Relaxed structures from a DFT study of these cases:
- the added Cu atom (originally bonded to 3 Cu) carrying 2 HCOO on Cu(111) with an adatom
- the added Cu atom (originally bonded to 3 Cu) carrying 1 HCOO on Cu(111) with an adatom
- the reaction Cu(HCOO)* + HCOOH(g) → Cu(HCOO)2* + 0.5 H2(g) at the added Cu atom (originally bonded to 3 Cu) on Cu(111) with an adatom
- the reaction Cu(HCOO)2* → Cu(HCOO)2(g) at the added Cu atom (originally bonded to 3 Cu) on Cu(111) with an adatom
- the reaction Cu* + 2 HCOOH(g) → Cu(HCOO)2(g) + H2(g) at the added Cu atom (originally bonded to 3 Cu) on Cu(111) with an adatom
- the etch reaction Cu(s) + 2 HCOOH(g) → Cu(HCOO)2(g) + H2(g) of bulk Cu (Fm-3m)

They can include metastable forms and reference structures, such as a clean host or a free molecule. Learned potentials proposed many of the starting structures, and made any amorphous part.

A slab (2 C, 76 Cu, 2 H and 4 O atoms), relaxed in r2SCAN+rVV10 with the first 25 atoms held:
84
Lattice="12.5875 0 0 6.2938 10.9011 0 0 0 25" pbc="T T F"
Cu 1.259 0.727 6
Cu 3.776 0.727 6
Cu 6.294 0.727 6
Cu 8.811 0.727 6
Cu 11.329 0.727 6
Cu 2.518 2.907 6
Cu 5.035 2.907 6
Cu 7.553 2.907 6
Cu 10.07 2.907 6
Cu 12.588 2.907 6
Cu 3.776 5.087 6
Cu 6.294 5.087 6
Cu 8.811 5.087 6
Cu 11.329 5.087 6
Cu 13.846 5.087 6
Cu 5.035 7.267 6
Cu 7.553 7.267 6
Cu 10.07 7.267 6
Cu 12.588 7.267 6
Cu 15.105 7.267 6
Cu 6.294 9.448 6
Cu 8.811 9.448 6
Cu 11.329 9.448 6
Cu 13.846 9.448 6
Cu 16.364 9.448 6
Cu 2.518 1.455 8.025
Cu 5.032 1.452 8.023
Cu 7.555 1.46 8.031
Cu 10.069 1.456 8.032
Cu 12.588 1.451 8.026
Cu 3.784 3.641 8.044
Cu 6.286 3.639 8.031
Cu 8.816 3.634 8.013
Cu 11.327 3.633 8.025
Cu 13.847 3.632 8.02
Cu 7.543 5.82 8.035
Cu 10.088 5.822 8.048
Cu 15.104 5.812 8.033
Cu 8.813 7.997 8.024
Cu 13.842 7.993 8.033
Cu 16.366 7.993 8.031
Cu 7.55 10.172 8.026
Cu 10.071 10.175 8.027
Cu 12.586 10.176 8.026
Cu 15.105 10.175 8.026
Cu 17.624 10.173 8.024
Cu 5.04 5.815 8.062
Cu 12.574 5.82 8.062
Cu 6.295 7.969 8.068
Cu 11.327 7.974 8.069
Cu 7.558 4.322 10.013
Cu 12.6 4.326 10.042
Cu 8.813 6.571 10.035
Cu 2.514 0.007 10.06
Cu 5.033 0.005 10.059
Cu 7.555 0.01 10.062
Cu 10.07 0.005 10.06
Cu 12.586 0 10.059
Cu 1.26 2.172 10.061
Cu 3.77 2.172 10.063
Cu 6.288 2.164 10.054
Cu 8.814 2.183 10.082
Cu 11.333 2.168 10.061
Cu 5.009 4.333 10.096
Cu 10.085 4.335 10.053
Cu 15.088 4.352 10.051
Cu 13.859 6.547 10.059
Cu 16.322 6.566 10.054
Cu 7.553 8.739 10.065
Cu 10.058 8.75 10.054
Cu 15.103 8.739 10.062
Cu 17.617 8.739 10.055
Cu 12.598 8.752 10.05
Cu 6.325 6.54 10.164
Cu 11.31 6.532 10.198
O 5.467 5.694 11.835
Cu 8.761 5.074 11.92
O 11.802 6.556 12.106
C 6 5.227 12.899
O 7.201 4.996 13.103
C 11.238 6.068 13.122
O 10.135 5.485 13.204
H 5.297 5.007 13.717
H 11.796 6.175 14.066

A slab (2 C, 76 Cu, 2 H and 4 O atoms), relaxed in r2SCAN+rVV10 with the first 25 atoms held:
84
Lattice="12.5875 0 0 6.2938 10.9011 0 0 0 25" pbc="T T F"
Cu 1.259 0.727 6
Cu 3.776 0.727 6
Cu 6.294 0.727 6
Cu 8.811 0.727 6
Cu 11.329 0.727 6
Cu 2.518 2.907 6
Cu 5.035 2.907 6
Cu 7.553 2.907 6
Cu 10.07 2.907 6
Cu 12.588 2.907 6
Cu 3.776 5.087 6
Cu 6.294 5.087 6
Cu 8.811 5.087 6
Cu 11.329 5.087 6
Cu 13.846 5.087 6
Cu 5.035 7.267 6
Cu 7.553 7.267 6
Cu 10.07 7.267 6
Cu 12.588 7.267 6
Cu 15.105 7.267 6
Cu 6.294 9.448 6
Cu 8.811 9.448 6
Cu 11.329 9.448 6
Cu 13.846 9.448 6
Cu 16.364 9.448 6
Cu 2.518 1.454 8.026
Cu 5.037 1.452 8.026
Cu 12.589 1.452 8.022
Cu 3.776 3.636 8.027
Cu 6.292 3.633 8.026
Cu 8.812 3.615 8.049
Cu 11.327 3.635 8.022
Cu 13.847 3.634 8.025
Cu 7.536 5.824 8.049
Cu 10.066 5.812 8.02
Cu 12.582 5.814 8.033
Cu 15.105 5.813 8.025
Cu 8.811 7.991 8.023
Cu 11.326 7.989 8.033
Cu 13.846 7.994 8.027
Cu 16.368 7.993 8.034
Cu 7.552 10.176 8.022
Cu 10.071 10.175 8.025
Cu 12.587 10.174 8.025
Cu 15.106 10.179 8.034
Cu 17.624 10.175 8.035
Cu 7.57 1.465 8.069
Cu 10.06 1.46 8.06
Cu 5.054 5.823 8.069
Cu 6.294 7.981 8.061
Cu 11.37 2.182 10.038
Cu 7.528 4.346 10.037
Cu 10.104 4.363 10.043
Cu 16.333 6.536 10.05
Cu 8.829 6.567 10.046
Cu 7.574 8.755 10.039
Cu 13.826 10.877 10.049
Cu 0.01 0.005 10.054
Cu 2.522 0.007 10.061
Cu 1.268 2.18 10.061
Cu 3.77 2.176 10.063
Cu 6.268 2.174 10.057
Cu 5.016 4.34 10.057
Cu 12.601 4.362 10.059
Cu 15.102 4.359 10.059
Cu 11.323 6.537 10.084
Cu 13.838 6.539 10.062
Cu 10.078 8.731 10.059
Cu 12.582 8.715 10.062
Cu 15.094 8.715 10.06
Cu 17.608 8.74 10.062
Cu 11.325 10.899 10.059
Cu 16.373 10.88 10.064
Cu 8.812 2.203 10.192
Cu 6.312 6.531 10.193
Cu 8.823 5.087 11.925
O 9.182 1.725 12.071
O 6.069 7.053 12.08
C 9.431 2.457 13.07
C 6.826 6.897 13.078
O 9.387 3.701 13.154
O 7.89 6.249 13.158
H 9.725 1.919 13.985
H 6.498 7.403 14

A slab (2 C, 76 Cu, 2 H and 4 O atoms), relaxed in r2SCAN+rVV10 with the first 25 atoms held:
84
Lattice="12.5875 0 0 6.2938 10.9011 0 0 0 25" pbc="T T F"
Cu 1.259 0.727 6
Cu 3.776 0.727 6
Cu 6.294 0.727 6
Cu 8.811 0.727 6
Cu 11.329 0.727 6
Cu 2.518 2.907 6
Cu 5.035 2.907 6
Cu 7.553 2.907 6
Cu 10.07 2.907 6
Cu 12.588 2.907 6
Cu 3.776 5.087 6
Cu 6.294 5.087 6
Cu 8.811 5.087 6
Cu 11.329 5.087 6
Cu 13.846 5.087 6
Cu 5.035 7.267 6
Cu 7.553 7.267 6
Cu 10.07 7.267 6
Cu 12.588 7.267 6
Cu 15.105 7.267 6
Cu 6.294 9.448 6
Cu 8.811 9.448 6
Cu 11.329 9.448 6
Cu 13.846 9.448 6
Cu 16.364 9.448 6
Cu 2.518 1.446 8.023
Cu 5.035 1.449 8.025
Cu 12.596 1.442 8.02
Cu 3.77 3.629 8.023
Cu 6.282 3.634 8.008
Cu 8.813 3.618 8.042
Cu 11.338 3.635 8.003
Cu 13.851 3.629 8.023
Cu 5.031 5.812 8.021
Cu 7.558 5.827 8.029
Cu 10.052 5.831 8.047
Cu 12.588 5.813 8.024
Cu 15.104 5.814 8.025
Cu 6.299 8.006 8.045
Cu 11.33 7.992 8.025
Cu 13.848 7.998 8.025
Cu 16.366 7.995 8.024
Cu 10.069 10.169 8.024
Cu 12.589 10.176 8.022
Cu 7.568 1.469 8.063
Cu 10.061 1.461 8.074
Cu 8.803 7.979 8.079
Cu 7.555 10.149 8.055
Cu 15.115 10.188 8.052
Cu 17.607 10.192 8.057
Cu 11.399 2.202 10.022
Cu 7.487 4.362 10.005
Cu 10.144 4.359 10.012
Cu 6.239 6.53 10.022
Cu 10.113 8.735 10.038
Cu 13.809 10.894 10.039
Cu 0.018 0.005 10.065
Cu 2.531 0.004 10.057
Cu 5.032 0.004 10.062
Cu 1.281 2.18 10.061
Cu 3.771 2.18 10.059
Cu 6.262 2.188 10.057
Cu 2.52 4.363 10.06
Cu 5.007 4.358 10.053
Cu 12.621 4.369 10.053
Cu 11.361 6.547 10.055
Cu 13.855 6.545 10.059
Cu 16.35 6.544 10.061
Cu 7.537 8.741 10.138
Cu 12.598 8.723 10.062
Cu 15.102 8.717 10.056
Cu 17.605 8.727 10.062
Cu 16.384 10.895 10.139
Cu 8.799 2.276 10.186
Cu 8.839 6.457 10.18
O 9.373 1.171 11.826
O 8.162 7.494 11.82
Cu 8.807 4.337 11.973
C 9.594 1.736 12.948
C 7.953 6.922 12.939
O 9.404 2.933 13.216
O 8.183 5.731 13.209
H 9.982 1.085 13.745
H 7.535 7.557 13.733

A slab (2 C, 76 Cu, 2 H and 4 O atoms), relaxed in r2SCAN+rVV10 with the first 25 atoms held:
84
Lattice="12.5875 0 0 6.2938 10.9011 0 0 0 25" pbc="T T F"
Cu 1.259 0.727 6
Cu 3.776 0.727 6
Cu 6.294 0.727 6
Cu 8.811 0.727 6
Cu 11.329 0.727 6
Cu 2.518 2.907 6
Cu 5.035 2.907 6
Cu 7.553 2.907 6
Cu 10.07 2.907 6
Cu 12.588 2.907 6
Cu 3.776 5.087 6
Cu 6.294 5.087 6
Cu 8.811 5.087 6
Cu 11.329 5.087 6
Cu 13.846 5.087 6
Cu 5.035 7.267 6
Cu 7.553 7.267 6
Cu 10.07 7.267 6
Cu 12.588 7.267 6
Cu 15.105 7.267 6
Cu 6.294 9.448 6
Cu 8.811 9.448 6
Cu 11.329 9.448 6
Cu 13.846 9.448 6
Cu 16.364 9.448 6
Cu 10.072 1.449 8.015
Cu 7.535 1.459 8.045
Cu 12.591 1.453 8.021
Cu 6.292 3.617 8.041
Cu 13.843 3.632 8.029
Cu 5.035 5.814 8.021
Cu 7.549 5.818 8.015
Cu 12.583 5.811 8.033
Cu 15.106 5.813 8.024
Cu 6.293 7.998 8.024
Cu 8.812 7.997 8.023
Cu 11.326 7.992 8.027
Cu 13.846 7.995 8.025
Cu 16.364 7.995 8.023
Cu 7.553 10.178 8.023
Cu 10.069 10.177 8.023
Cu 12.588 10.176 8.026
Cu 15.107 10.176 8.024
Cu 17.625 10.174 8.024
Cu 2.538 1.464 8.063
Cu 5.032 1.467 8.08
Cu 3.775 3.616 8.06
Cu 8.832 3.644 8.052
Cu 11.311 3.64 8.072
Cu 10.067 5.795 8.071
Cu 8.841 2.142 10.029
Cu 11.338 2.146 10.05
Cu 5.035 4.4 10.038
Cu 7.536 4.405 10.022
Cu 8.789 6.571 10.047
Cu 11.327 10.857 10.036
Cu 6.31 2.17 10.149
Cu 13.823 2.178 10.051
Cu 12.606 4.36 10.053
Cu 15.089 4.383 10.054
Cu 13.849 6.547 10.059
Cu 16.36 6.55 10.056
Cu 6.284 6.561 10.056
Cu 11.338 6.563 10.054
Cu 7.546 8.726 10.062
Cu 10.065 8.717 10.06
Cu 12.592 8.713 10.064
Cu 15.109 8.715 10.059
Cu 17.62 8.722 10.059
Cu 6.295 10.893 10.059
Cu 8.801 10.879 10.052
Cu 13.861 10.872 10.051
Cu 16.371 10.883 10.056
Cu 3.757 2.183 10.183
Cu 10.032 4.34 10.23
Cu 7.81 3.079 11.992
O 10.58 4.695 12.121
O 3.878 2.272 12.196
O 6.105 2.038 12.253
C 4.966 2.215 12.795
C 10.006 4.388 13.193
O 8.925 3.764 13.348
H 4.955 2.31 13.891
H 10.509 4.702 14.121

A molecule (2 C, 1 Cu, 2 H and 4 O atoms, net moment 1 μB), relaxed in r2SCAN+rVV10:
9
pbc="F F F"
Cu 0.001 -0.001 0
O 0.812 1.057 -1.451
C -0.049 0.541 -2.219
O -0.882 -0.28 -1.739
H -0.073 0.802 -3.283
O 0.882 0.279 1.739
C 0.049 -0.541 2.219
O -0.811 -1.058 1.451
H 0.072 -0.799 3.283
